Relaxed point defects in LiMgAs (F-43m)

Each is one defect in a periodic cell, named by the atoms that it adds and removes. Nearby atoms may have rearranged, and its site needn't be the most stable one. Unless it was free, the lattice is the bulk crystal's, which may come from another functional.

One As vacancy (As15Li16Mg16, charge -1), relaxed in r2SCAN:
47
Lattice="-6.164 6.164 -6.164 6.164 6.164 -6.164 -6.164 -6.164 -6.164" pbc="T T T"
Li -6.17 3.141 -15.445
As -4.627 4.709 -13.96
Mg -6.133 3.108 -12.357
Li -9.072 3.157 -12.405
Li -3.076 9.214 -12.392
Li -3.031 3.083 -12.335
Li -0.007 6.104 -12.302
Mg -3.076 6.181 -12.308
Mg -0.007 9.223 -12.313
Mg -9.228 0.259 -12.07
Mg -0.019 2.821 -12.073
As -4.623 1.541 -10.79
As -7.671 4.643 -10.812
As -1.577 4.64 -10.769
Mg -0.018 0.258 -9.511
Mg -9.227 2.82 -9.512
Mg -0.006 6.186 -9.268
Mg -3.075 9.228 -9.273
Li -6.17 -3.112 -9.191
Li -9.072 -0.075 -9.174
Mg -6.133 -0.025 -9.224
Li -3.031 -0.004 -9.248
Li -6.216 3.084 -9.248
Mg -3.114 3.108 -9.224
Li -0.172 3.156 -9.175
Li -3.076 6.192 -9.19
As 1.543 4.536 -7.794
As -7.67 1.52 -7.689
As -1.577 1.561 -7.691
As -1.506 7.725 -7.726
As 4.588 7.684 -7.728
As -4.627 -1.628 -7.622
As -4.617 4.712 -7.621
Li -0.007 0.029 -6.226
Mg 3.051 6.138 -6.193
Li 5.989 6.089 -6.242
Li -0.052 6.16 -6.172
Mg -3.076 0.022 -6.15
Li -3.076 3.141 -6.139
Mg -0.007 3.064 -6.145
As -4.623 1.541 -4.627
As 1.541 1.541 -4.627
As -1.506 4.605 -4.606
As 4.589 4.602 -4.647
Li -3.076 -0.06 -3.117
Mg -0.007 0.018 -3.109
Mg -3.075 3.059 -3.105

One interstitial As atom (As17Li16Mg16, charge +1), loosely relaxed in r2SCAN:
49
Lattice="-6.164 6.164 -6.164 6.164 6.164 -6.164 -6.164 -6.164 -6.164" pbc="T T T"
Mg -3.085 3.153 -15.408
Mg -6.196 6.025 -15.436
As -4.607 4.642 -13.864
As -7.703 1.559 -13.811
Li -6.138 0.02 -12.342
Mg -6.145 3.1 -12.33
Li -3.054 3.207 -12.31
Mg -3.104 6.263 -12.346
Li -3.083 9.2 -12.34
As -1.08 1.571 -11.258
As -4.56 1.559 -10.839
As -1.548 4.943 -10.774
As -1.536 10.53 -10.784
Li -6.103 -3.023 -9.281
Mg -6.139 0.041 -9.295
Li -3.011 0.009 -9.322
Li -6.131 3.082 -9.274
Mg -3.001 3.149 -9.326
Li -0.012 3.214 -9.295
Mg -6.095 6.117 -9.266
Li -9.242 -0.023 -9.241
Li -3.075 6.244 -9.249
Mg 0.025 6.266 -9.223
Mg -3.08 9.179 -9.245
Li 0.012 9.202 -9.239
As -4.552 -1.445 -7.776
As -7.716 1.56 -7.789
As -1.488 1.56 -7.776
As -7.611 -4.619 -7.662
As -4.579 4.573 -7.74
As 1.543 4.639 -7.725
Li -3.067 -3.024 -6.217
Mg -6.139 -2.632 -6.208
Mg -3.033 0.043 -6.193
Li 0.015 0.021 -6.181
Li -6.151 0.157 -6.169
Mg -6.133 3.005 -6.188
Li -3.047 3.083 -6.187
Mg 0.011 3.097 -6.193
Li -6.122 5.834 -6.197
Mg -3.054 6.117 -6.221
Mg 3.108 6.021 -6.128
As -4.653 -4.62 -4.71
As -1.531 -1.514 -4.633
As -4.527 1.561 -4.61
As 1.484 1.56 -4.624
As -1.528 4.629 -4.628
Mg -3.077 -3.013 -3.082
Li -3.086 -0.026 -3.09

One interstitial As atom (As17Li16Mg16, charge -1), loosely relaxed in r2SCAN:
49
Lattice="-6.164 6.164 -6.164 6.164 6.164 -6.164 -6.164 -6.164 -6.164" pbc="T T T"
As -3.793 7.606 -16.091
Mg -6.02 6.188 -15.549
Li -6.211 3.073 -15.364
As -7.774 1.532 -13.802
As -4.647 4.56 -13.838
Li -0.316 11.948 -12.639
Li -6.218 0.024 -12.309
Mg -3.116 0.047 -12.298
Mg -6.227 3.072 -12.307
Li -3.181 3.065 -12.338
Mg -3.111 6.207 -12.298
Mg -9.391 0.025 -12.189
Li -3.071 9.231 -12.23
As -4.623 1.57 -10.788
As -1.582 4.718 -10.774
As -1.562 10.727 -10.764
Li 0.23 2.989 -9.472
Mg -6.131 0.047 -9.279
Li -3.03 0.023 -9.268
Mg -3.02 3.072 -9.269
Mg 3.027 9.198 -9.298
Mg -3.102 -3.091 -9.183
Li -6.067 3.066 -9.24
Li -3.102 6.186 -9.198
Mg -0.04 6.192 -9.206
Li -8.929 -0.382 -8.937
Mg 3.383 3.428 -8.94
As -4.611 -1.443 -7.758
As -1.474 1.532 -7.774
As -4.599 4.56 -7.737
As 1.528 4.721 -7.655
As -7.605 1.54 -7.605
Mg -6.468 -2.732 -6.473
Mg -3.044 0.027 -6.205
Li 0.018 0.02 -6.215
Li -3.036 3.072 -6.213
Mg 0.02 3.073 -6.229
Li -6.119 0.098 -6.119
Mg -6.11 3.034 -6.114
Li -3.318 -3.175 -5.944
As -5.457 -4.716 -5.483
As -1.502 -1.449 -4.638
As -4.624 1.518 -4.624
As 1.541 1.566 -4.624
As -1.521 4.562 -4.648
Li -0.011 3.066 -3.184
Mg 0.027 0.043 -3.114
Li -3.128 0.096 -3.129
As -1.641 1.542 -1.643

One interstitial As atom (As17Li16Mg16, charge -3), loosely relaxed in r2SCAN:
49
Lattice="-6.164 6.164 -6.164 6.164 6.164 -6.164 -6.164 -6.164 -6.164" pbc="T T T"
As -4.641 4.633 -13.883
As -1.539 7.703 -13.845
Li -6.198 0.014 -12.313
Mg -2.998 0.063 -12.264
Li -0.069 0.077 -12.256
Li -3.009 3.007 -12.256
Mg -0.081 3.017 -12.263
Li -9.21 3.062 -12.314
Mg -6.227 3.082 -12.332
Mg -3.093 6.2 -12.333
Li -0.015 6.193 -12.315
Li -3.063 9.214 -12.315
As -10.498 1.539 -10.789
As -4.909 1.537 -10.789
As -1.54 1.541 -10.786
As -1.538 4.897 -10.788
As -4.622 7.703 -10.789
As -1.541 10.512 -10.788
Li -9.211 0.013 -9.265
Li -3.009 0.07 -9.32
Mg -0.081 0.063 -9.312
Mg -2.999 3.015 -9.312
Li -0.072 3.007 -9.317
Li -6.197 3.062 -9.265
Mg -6.15 6.158 -9.285
Li -3.064 6.191 -9.262
Li -0.017 9.214 -9.263
Mg -6.227 -0.005 -9.244
Mg -9.18 3.082 -9.244
Mg 0.014 6.2 -9.243
Mg -3.094 9.206 -9.244
As -4.642 -1.555 -7.694
As -4.601 4.609 -7.719
As 1.562 4.633 -7.694
As -1.54 7.702 -7.733
As -1.538 1.539 -7.429
Mg -6.151 3.044 -6.168
Mg -3.016 6.159 -6.168
Mg -3.093 -0.006 -6.127
Li -0.015 0.011 -6.135
Li -3.064 3.065 -6.136
Mg 0.014 3.083 -6.127
As -1.54 -1.517 -4.624
As -4.622 1.539 -4.624
As -1.54 4.594 -4.624
Li -3.063 0.012 -3.114
Mg -3.093 3.083 -3.121
Li -0.017 3.064 -3.113
As -1.541 1.538 -1.816

One interstitial As atom (As17Li16Mg16, charge -2, atomic moments summing to 0.5 μB), loosely relaxed in r2SCAN:
49
Lattice="-6.164 6.164 -6.164 6.164 6.164 -6.164 -6.164 -6.164 -6.164" pbc="T T T"
As -4.634 4.628 -13.875
As -1.541 7.701 -13.85
Li -6.207 0.01 -12.317
Li -0.022 0.013 -12.252
Li -9.2 3.068 -12.319
Mg -6.233 3.09 -12.333
Mg -3.098 6.212 -12.331
Li -0.012 6.201 -12.318
Li -3.068 9.201 -12.319
Mg -3.071 -0.005 -12.222
Li -3.048 3.054 -12.242
Mg -0.008 3.083 -12.219
As -10.494 1.54 -10.789
As -4.911 1.538 -10.788
As -1.539 1.54 -10.784
As -1.541 4.901 -10.789
As -1.543 10.506 -10.789
Mg -0.009 -0.004 -9.357
Mg -3.072 3.086 -9.353
Li -9.202 0.008 -9.26
Li -3.051 0.021 -9.331
Li -6.208 3.067 -9.26
Li -0.022 3.063 -9.325
Li -3.068 6.205 -9.259
Li -0.012 9.206 -9.26
Mg -6.235 -0.012 -9.243
Mg -9.173 3.089 -9.244
Mg -6.156 6.164 -9.249
Mg 0.018 6.215 -9.245
Mg -3.099 9.194 -9.246
Mg 3.075 9.242 -9.245
As -4.634 -1.55 -7.702
As -4.61 4.615 -7.71
As 1.554 4.627 -7.702
As -1.54 7.705 -7.728
As -1.541 1.54 -7.61
Mg -3.089 0 -6.165
Li -0.013 0.009 -6.168
Mg -6.147 3.027 -6.167
Li -3.067 3.069 -6.163
Mg 0.008 3.079 -6.164
Mg -3.008 6.153 -6.169
As -1.539 -1.482 -4.625
As -4.581 1.539 -4.624
As 1.502 1.539 -4.625
As -1.541 4.56 -4.623
Li -3.066 0.007 -3.086
Li -0.014 3.067 -3.082
As -1.541 1.538 -1.636

As in place of one Li atom (As17Li15Mg16, charge +4), relaxed in r2SCAN:
48
Lattice="-6.164 6.164 -6.164 6.164 6.164 -6.164 -6.164 -6.164 -6.164" pbc="T T T"
As -4.741 7.585 -17.067
Mg -2.955 9.372 -15.28
As -4.617 4.6 -13.855
As -1.563 7.68 -13.888
Li -9.226 3.097 -12.356
Mg -6.172 3.072 -12.332
Li -3.117 3.096 -12.311
Mg -0.006 3.229 -12.331
Mg -3.09 6.156 -12.332
Li -0.008 6.157 -12.332
Mg -0.01 9.085 -12.331
As -4.648 1.549 -10.775
As -1.563 4.633 -10.776
As 1.547 7.68 -10.776
Mg -2.946 2.932 -9.392
Mg 2.932 9.377 -9.39
Mg -6.172 -0.007 -9.252
Li -6.193 3.052 -9.272
Li 3.046 6.129 -9.273
Li -3.064 6.178 -9.271
Li -9.226 -0.031 -9.227
Li -3.116 0.013 -9.228
Li -0.025 3.098 -9.226
Mg -0.008 6.156 -9.247
Li 0.009 9.216 -9.227
Mg -0.006 -0.007 -9.094
As -4.616 -1.531 -7.725
As -1.563 1.548 -7.692
As 1.516 4.599 -7.726
As -1.532 7.714 -7.726
As -4.747 4.734 -7.589
As 4.728 7.581 -7.592
Mg -3.09 -0.008 -6.169
Li -0.008 -0.007 -6.167
Mg -0.008 3.077 -6.168
Li 3.046 3.052 -6.194
Mg -2.924 6.158 -6.166
Li -0.009 6.156 -6.169
Mg 2.908 6.155 -6.168
As 6.156 6.156 -6.168
Li -3.064 3.053 -6.146
As 4.729 4.733 -4.744
As -1.564 -1.564 -4.644
As 1.547 1.548 -4.644
As -1.532 4.598 -4.61
Mg -0.009 -0.007 -3.239
Li 0.01 3.097 -3.108
Mg 2.933 2.935 -2.948

As in place of one Li atom (As17Li15Mg16, charge -2), relaxed in r2SCAN:
48
Lattice="-6.164 6.164 -6.164 6.164 6.164 -6.164 -6.164 -6.164 -6.164" pbc="T T T"
As -4.691 4.67 -13.956
Li -3.136 3.098 -12.451
Mg -6.179 3.09 -12.37
Mg -3.121 6.164 -12.418
Mg -0.043 2.857 -12.278
Li -0.02 6.141 -12.345
Li -9.389 2.827 -12.153
As -11.215 0.445 -11.882
As -4.632 1.468 -10.861
As -1.597 4.615 -10.863
As -7.642 4.658 -10.784
As -4.673 7.64 -10.781
As 1.437 2.185 -10.147
Mg -0.043 0.051 -9.472
Li -9.394 0.174 -9.509
Mg -3.082 2.94 -9.389
Li -3.143 6.056 -9.397
Li -6.09 3 -9.328
Mg 0.009 6.167 -9.304
Li -0.068 9.246 -9.282
Li -3.136 -0.123 -9.23
Mg -6.18 -0.041 -9.239
Mg -9.009 3.294 -9.034
Li -0.282 3.305 -9.023
As -4.555 4.404 -7.925
As 4.462 7.783 -7.82
As -4.691 -1.627 -7.658
As -7.641 1.545 -7.67
As -1.597 1.466 -7.714
As -1.493 7.671 -7.747
As 1.543 4.683 -7.646
Mg -2.844 5.843 -6.486
Li -3.143 2.933 -6.273
Mg -3.122 -0.088 -6.164
Li -0.02 -0.017 -6.189
Mg 0.009 3.024 -6.163
Mg -6.165 3.272 -6.166
Li 0.082 6.158 -6.17
Mg 3.204 6.157 -6.171
Li 3.043 3.042 -6.063
As -4.673 1.548 -4.688
As -1.492 4.582 -4.659
As 4.461 4.508 -4.545
Mg -3.173 3.145 -3.174
Li -3.122 0.101 -3.121
Li -0.068 3.046 -3.083
Mg 2.991 2.991 -3.019
Mg -0.002 -0.002 -2.893

As in place of one Li atom (As17Li15Mg16, charge -4), relaxed in r2SCAN:
48
Lattice="-6.164 6.164 -6.164 6.164 6.164 -6.164 -6.164 -6.164 -6.164" pbc="T T T"
Li -3.04 6.337 -15.365
As -4.722 4.712 -13.922
Li -3.129 3.13 -12.509
Mg -6.166 3.078 -12.332
Li -6.165 6.16 -12.334
Mg -3.083 6.16 -12.333
Li -3.126 9.193 -12.155
As -4.569 1.441 -10.888
As -1.444 4.571 -10.883
As -7.61 4.711 -10.741
As -1.839 10.488 -10.491
Mg -0.003 -0.003 -9.68
Mg -2.877 2.875 -9.454
Mg -6.166 -0.004 -9.251
Li -5.986 3.031 -9.298
Li -3.038 5.983 -9.303
Li -3.128 -0.18 -9.198
Li 0.177 3.125 -9.204
Mg -0.001 6.16 -9.248
Li -0.179 9.196 -9.203
Mg -9.046 3.281 -9.048
Mg -6.163 6.162 -8.823
As -4.324 4.32 -8.009
As -1.444 1.445 -7.757
As -4.722 -1.594 -7.616
As -7.61 1.587 -7.618
As 1.598 4.717 -7.612
As -1.599 7.604 -7.612
Li -3.037 3.026 -6.346
Mg -6.167 -3.515 -6.168
Li -6.165 -0.005 -6.168
Mg -3.083 -0.004 -6.168
Mg 0 3.081 -6.169
Mg -6.163 3.506 -6.167
As -6.165 6.157 -6.171
Mg -3.501 6.159 -6.17
Li -0.001 6.16 -6.168
Mg 3.499 6.164 -6.165
Li -3.04 -3.036 -5.991
As -4.719 1.586 -4.718
As -1.599 4.716 -4.724
As 1.445 1.447 -4.578
As -4.33 -4.33 -4.331
Mg -3.286 3.283 -3.288
Li -3.126 0.174 -3.136
Li -0.179 3.126 -3.134
Mg 2.878 2.877 -2.882
As -1.839 1.838 -1.841

As in place of one Li atom (As17Li15Mg16, charge +1, atomic moments summing to 0.5 μB), loosely relaxed in r2SCAN:
48
Lattice="-6.164 6.164 -6.164 6.164 6.164 -6.164 -6.164 -6.164 -6.164" pbc="T T T"
Li -3.077 6.166 -15.403
As -4.648 4.634 -13.871
As -1.556 7.691 -13.88
Li -3.111 3.101 -12.376
Mg -0.045 3.052 -12.367
Mg -6.174 3.085 -12.333
Mg -3.099 6.159 -12.333
As 0.22 12.035 -12.063
As -4.626 1.529 -10.809
As -1.548 4.617 -10.803
As 1.517 7.695 -10.807
As 1.55 1.605 -10.744
Mg -6.173 -0.005 -9.265
Mg -3.023 3.005 -9.336
Li -6.171 3.06 -9.295
Li -3.075 6.154 -9.293
Mg -0.009 6.158 -9.259
Li -3.132 0.001 -9.233
Li -0.006 3.117 -9.238
Mg 3.139 3.159 -9.183
Li -0.009 9.223 -9.234
Mg -0.008 0.008 -9.148
As -4.609 4.565 -7.783
As -4.64 -1.548 -7.71
As -1.554 1.54 -7.701
As 1.54 4.633 -7.705
As -1.548 7.702 -7.713
Li -3.079 -3.049 -6.164
Li -6.176 -0.041 -6.177
Mg -3.098 -0.007 -6.169
Mg -6.17 2.968 -6.181
Li -3.073 3.061 -6.176
Mg -0.008 3.09 -6.17
Li 3.033 3.059 -6.176
Mg -3.023 6.164 -6.175
Li 0.016 6.16 -6.173
Mg 3.107 6.201 -6.21
Li -0.012 0.001 -6.137
As -1.556 4.64 -4.652
As -1.548 -1.536 -4.626
As 1.523 1.535 -4.627
As 4.565 4.578 -4.588
Li -3.11 0.036 -3.112
Mg -0.045 0.029 -3.061
Mg -3.145 3.137 -3.147
Li -0.053 3.102 -3.113
Mg 2.987 2.999 -3.011
As -1.618 1.622 -1.63

As in place of one Li atom (As17Li15Mg16, charge -1, atomic moments summing to 0.5 μB), loosely relaxed in r2SCAN:
48
Lattice="-6.164 6.164 -6.164 6.164 6.164 -6.164 -6.164 -6.164 -6.164" pbc="T T T"
As -4.674 4.657 -13.892
As -1.517 7.715 -13.838
Li -3.124 3.101 -12.426
Mg -0.039 2.909 -12.345
Mg -6.176 3.088 -12.336
Li -0.019 6.141 -12.338
Mg -3.107 6.161 -12.345
Mg -0.006 9.361 -12.319
As -11.582 -0.07 -11.929
As -4.618 1.489 -10.851
As -1.545 4.601 -10.835
As 1.486 7.717 -10.837
As 1.616 1.857 -10.558
Mg -3.025 2.961 -9.379
Mg -6.17 -0.008 -9.252
Mg -0.034 -0.024 -9.31
Li -9.277 0.083 -9.285
Li -6.124 3.027 -9.322
Li -3.108 6.085 -9.327
Mg -0.015 6.161 -9.275
Li 3.038 6.253 -9.288
Li -0.078 9.244 -9.265
Mg 2.978 9.326 -9.343
Li -3.141 -0.083 -9.248
Li -0.021 3.172 -9.187
Mg 3.207 3.218 -9.1
As -4.551 4.444 -7.928
As 4.469 7.823 -7.845
As -4.681 -1.577 -7.68
As -1.542 1.506 -7.723
As 1.546 4.663 -7.68
As -1.553 7.69 -7.709
Mg -2.971 6.073 -6.253
Mg -3.113 -0.014 -6.174
Li -3.109 3.045 -6.248
Mg -0.004 3.071 -6.171
Li 0.053 6.158 -6.173
Mg 3.222 6.174 -6.19
Li -3.088 -3.047 -6.108
Li -0.019 -0.006 -6.146
Li 3.028 3.052 -6.094
As -1.532 4.636 -4.655
As -1.531 -1.509 -4.613
As 1.481 1.496 -4.613
As 4.44 4.507 -4.535
Li -0.089 3.087 -3.108
Mg 2.961 3.001 -3.027
Mg -0.028 0.009 -2.923

As in place of one Li atom (As17Li15Mg16, charge -3, atomic moments summing to 0.5 μB), loosely relaxed in r2SCAN:
48
Lattice="-6.164 6.164 -6.164 6.164 6.164 -6.164 -6.164 -6.164 -6.164" pbc="T T T"
As -4.686 4.693 -13.918
Li -3.104 3.128 -12.486
Mg 0 2.738 -12.306
Mg -6.162 3.076 -12.339
Li -6.151 6.16 -12.334
Mg -3.069 6.16 -12.332
Li -9.192 3.112 -12.182
Li -3.102 9.194 -12.178
As -4.579 1.466 -10.862
As -1.452 4.58 -10.865
As -7.618 4.693 -10.75
As -4.684 7.628 -10.746
As -10.519 1.801 -10.527
As -1.768 10.487 -10.491
Mg -0.002 0.023 -9.596
Mg -2.895 2.909 -9.418
Mg -6.163 -0.01 -9.252
Li -6.011 3.033 -9.294
Li -3.025 6.009 -9.286
Li -3.103 -0.158 -9.2
Li -9.192 0.146 -9.216
Li 0.152 3.121 -9.206
Mg 0.003 6.167 -9.246
Li -0.123 9.181 -9.19
Mg -9.063 3.245 -9.082
Mg -3.229 9.047 -9.053
Mg -6.161 6.135 -8.91
As -4.352 4.354 -7.973
As -1.451 1.463 -7.748
As -4.685 -1.59 -7.635
As -7.617 1.578 -7.635
As 1.589 4.691 -7.637
As -1.594 7.603 -7.61
Li -3.026 3.042 -6.32
Li -6.151 -0.004 -6.168
Mg -3.069 -0.004 -6.168
Mg 0.003 3.082 -6.162
Mg -6.163 3.424 -6.194
Mg -3.544 6.161 -6.17
Li -0.015 6.16 -6.168
Mg 3.309 6.161 -6.164
As 5.857 6.165 -6.181
As -4.684 1.583 -4.7
As -1.595 4.717 -4.725
Mg -3.231 3.275 -3.281
Li -3.102 0.15 -3.134
Li -0.122 3.138 -3.147
As -1.769 1.837 -1.842

Li in place of one As atom (As15Li17Mg16, charge +4), loosely relaxed in r2SCAN:
48
Lattice="-6.164 6.164 -6.164 6.164 6.164 -6.164 -6.164 -6.164 -6.164" pbc="T T T"
Mg -6.372 5.817 -15.074
As -7.638 1.552 -13.874
As -4.535 4.62 -13.871
As -1.49 1.521 -13.8
Li -9.02 3.232 -12.481
Li -3.152 3.115 -12.37
Li -6.059 0.017 -12.313
Mg -6.076 3.068 -12.317
Mg -3.026 6.171 -12.31
Li -3.057 9.199 -12.28
Li -6.056 6.174 -12.249
As -7.637 -1.545 -10.777
As -1.49 -1.472 -10.809
As -4.497 1.541 -10.787
Li -1.691 1.553 -10.785
As -1.488 4.542 -10.773
As -7.636 4.626 -10.804
As -4.557 7.703 -10.791
Mg -6.074 0.013 -9.263
Li -6.055 3.063 -9.267
Mg -6.097 6.19 -9.264
Li -3.058 6.206 -9.299
Mg 0.066 6.173 -9.274
Mg -3.028 9.233 -9.268
Li 0.107 9.157 -9.259
Li -3.147 -0.04 -9.215
Mg -3.144 3.168 -9.162
Li -9.016 -0.154 -9.095
Li -0.083 3.258 -9.071
Mg -8.895 3.349 -8.979
As -1.489 1.559 -7.784
As -4.533 -1.54 -7.711
As -7.634 1.525 -7.703
As 1.562 4.583 -7.746
As -4.604 4.664 -7.665
Mg -6.378 -2.741 -6.512
Mg -2.737 5.898 -6.43
Li -6.266 5.977 -6.352
Mg -3.026 0.018 -6.157
Li -6.054 0.081 -6.156
Mg 0.068 3.056 -6.155
Mg 3.019 6.078 -6.249
Li -3.058 3.031 -6.121
Mg -6.096 3.065 -6.14
As -4.557 1.538 -4.627
Li 0.108 3.071 -3.173
Li -3.059 0.049 -3.129
Mg -3.029 3.061 -3.096

Li in place of one As atom (As15Li17Mg16, charge -2, atomic moments summing to 0.6 μB), relaxed in r2SCAN:
48
Lattice="-6.164 6.164 -6.164 6.164 6.164 -6.164 -6.164 -6.164 -6.164" pbc="T T T"
As -4.64 4.616 -13.867
As -1.511 7.699 -13.831
Li -0.05 0.009 -12.316
Mg -9.238 0.076 -12.255
Mg -0.031 3.006 -12.257
Li -9.222 3.072 -12.318
Mg -6.181 3.08 -12.33
Li -3.083 3.08 -12.332
Mg -3.095 6.177 -12.329
Li -0.014 6.151 -12.315
Li -3.091 9.229 -12.344
Mg -0.011 9.242 -12.317
As -4.635 1.54 -10.79
Li 1.527 1.539 -10.79
As -1.597 4.661 -10.785
As 1.529 7.704 -10.79
Li -9.222 0.008 -9.26
Mg -0.031 0.074 -9.322
Mg -9.239 3.002 -9.327
Li -0.049 3.071 -9.262
Mg -0.01 6.165 -9.263
Mg -3.095 9.23 -9.251
Li -0.014 9.256 -9.266
Mg -6.181 -0.001 -9.249
Li -3.083 -0.002 -9.248
Li -6.188 3.08 -9.248
Mg -3.09 3.08 -9.249
Li -3.091 6.176 -9.237
As -4.639 -1.537 -7.713
As -1.597 1.543 -7.667
As -4.63 4.617 -7.712
As 1.534 4.626 -7.703
As -1.51 7.708 -7.748
As 4.569 7.699 -7.748
Mg -3.096 0.001 -6.153
Li -0.015 0.013 -6.177
Li -3.093 3.093 -6.152
Mg -0.011 3.066 -6.166
Li -0.022 6.161 -6.169
Mg 3.075 6.163 -6.167
As -1.511 -1.502 -4.63
As 1.529 1.539 -4.626
As -1.51 4.581 -4.621
As 4.569 4.582 -4.631
Li -3.092 -0.016 -3.101
Mg -0.011 0.013 -3.086
Mg -3.095 3.077 -3.099
Li -0.015 3.065 -3.074

Li in place of one As atom (As15Li17Mg16, charge -4), relaxed in r2SCAN:
48
Lattice="-6.164 6.164 -6.164 6.164 6.164 -6.164 -6.164 -6.164 -6.164" pbc="T T T"
Mg -6.004 6.254 -15.514
Li -6.176 3.099 -15.42
Li -3.138 6.185 -15.425
As -4.617 4.543 -13.792
As -1.527 7.702 -13.828
Li -12.307 0.02 -12.311
Li -6.241 0.013 -12.316
Mg -3.067 0.018 -12.311
Mg -6.206 3.06 -12.31
Li -3.028 3.063 -12.315
Li -0.014 6.146 -12.328
Mg -3.084 6.175 -12.317
Mg -0.022 9.232 -12.321
Mg -9.434 0.1 -12.229
As -4.635 1.54 -10.79
Li 1.523 1.541 -10.788
As -1.581 4.667 -10.79
As 1.529 7.703 -10.789
As -1.579 10.743 -10.792
Mg 2.909 2.975 -9.354
Mg -6.206 0.02 -9.269
Li -3.028 0.014 -9.267
Li -6.24 3.065 -9.265
Mg -3.064 3.06 -9.269
Li 0.039 3.061 -9.268
Li 3.071 6.137 -9.251
Mg -0.023 6.176 -9.259
Mg -3.083 9.236 -9.264
Li -6.175 -3.09 -9.229
Li -3.095 6.167 -9.228
As -4.617 -1.463 -7.787
As -4.654 4.543 -7.786
As -1.527 7.706 -7.753
As -1.581 1.539 -7.662
As 1.515 4.698 -7.632
Mg -3.084 0.013 -6.155
Li -0.014 0.001 -6.184
Li -3.095 3.101 -6.162
Mg -0.023 3.07 -6.153
Li 3.07 3.078 -6.192
Mg -6.005 -3.184 -6.075
Li -3.139 -3.097 -6.145
As -1.527 -1.498 -4.628
As 1.529 1.541 -4.626
As -1.527 4.576 -4.623
Mg -0.022 0.008 -3.097
Mg -3.083 3.065 -3.093
As -1.579 1.537 -1.587

Li in place of one As atom (As15Li17Mg16, charge -3, atomic moments summing to 0.3 μB), relaxed in r2SCAN:
48
Lattice="-6.164 6.164 -6.164 6.164 6.164 -6.164 -6.164 -6.164 -6.164" pbc="T T T"
Li -6.168 3.109 -15.424
Li -3.112 6.192 -15.39
Mg -3.174 9.072 -15.439
As -4.627 4.576 -13.821
As -1.499 7.693 -13.798
Li -6.211 0.01 -12.335
Mg -3.075 0.01 -12.322
Mg -9.337 0.166 -12.304
Mg -6.198 3.064 -12.318
Li -3.054 3.06 -12.328
Li -0.006 6.136 -12.322
Mg -3.081 6.164 -12.314
Li -3.084 9.237 -12.334
Mg -0.01 9.245 -12.31
As -4.635 1.539 -10.79
Li 1.514 1.54 -10.79
As -1.558 4.629 -10.796
As 1.528 7.704 -10.79
Mg -6.197 0.016 -9.261
Li -3.053 0.017 -9.253
Mg 0.08 0.148 -9.251
Mg -3.077 3.069 -9.257
Li 3.062 6.128 -9.26
Mg -0.01 6.162 -9.27
Mg -3.079 9.245 -9.269
Li -0.002 3.039 -9.24
Li -6.214 3.066 -9.247
Li -3.085 6.168 -9.248
As -4.628 -1.497 -7.759
As -4.64 4.586 -7.75
As -1.498 7.715 -7.783
As 1.525 4.658 -7.666
As -1.609 1.55 -7.633
Li -6.168 -6.119 -6.177
Mg -6.086 -3.232 -6.163
Li -3.115 -3.112 -6.188
Li -0.024 0.002 -6.158
Li -3.102 3.112 -6.155
Mg -0.024 3.079 -6.155
Mg -3.096 0.003 -6.146
As -1.55 -1.536 -4.62
As 1.528 1.539 -4.625
As -1.548 4.614 -4.632
As 4.611 4.616 -4.62
Mg -0.026 0 -3.097
Mg -3.095 3.074 -3.104
Li -0.022 3.075 -3.091
As -1.606 1.528 -1.617

Mg in place of one As atom (As15Li16Mg17, charge -3), relaxed in r2SCAN:
48
Lattice="-6.164 6.164 -6.164 6.164 6.164 -6.164 -6.164 -6.164 -6.164" pbc="T T T"
Mg -6.122 6.155 -15.409
Li -3.105 6.153 -15.4
As -4.616 4.545 -13.794
As -1.503 7.708 -13.822
Li -6.185 0.012 -12.316
Mg -3.054 0.02 -12.31
Mg -6.193 3.058 -12.309
Li -3.059 3.064 -12.318
Mg -3.083 6.178 -12.325
Li -3.082 9.24 -12.326
Mg 0.002 9.238 -12.319
As -4.622 1.54 -10.791
As -1.579 4.673 -10.794
As -4.622 7.704 -10.79
As -1.576 10.735 -10.787
Mg -6.192 0.021 -9.271
Li -3.059 0.013 -9.267
Li -6.184 3.066 -9.265
Mg -3.052 3.058 -9.273
Li -3.084 6.168 -9.258
Mg 0.002 6.171 -9.265
Mg -3.081 9.232 -9.259
Li 0.005 9.238 -9.256
Li 0.028 3.093 -9.235
Mg 3.046 3.086 -9.244
As -4.614 -1.466 -7.786
As -4.629 4.544 -7.787
As -1.503 7.7 -7.762
As -1.579 1.535 -7.656
As 1.535 4.699 -7.632
Mg -6.123 -3.078 -6.174
Li -3.106 -3.07 -6.181
Li -6.163 0.007 -6.165
Mg -3.083 0.006 -6.153
Li 0.002 0.002 -6.158
Li -3.084 3.07 -6.162
Mg 0.002 3.067 -6.16
Li -6.145 6.155 -6.18
Mg -3.123 6.155 -6.173
Mg -4.623 -4.624 -4.627
As -1.504 -1.491 -4.623
As -4.622 1.54 -4.627
As -1.502 4.569 -4.63
Li -3.083 0.005 -3.09
Mg 0.002 0.011 -3.093
Mg -3.082 3.073 -3.098
Li 0.003 3.073 -3.094
As -1.575 1.542 -1.595
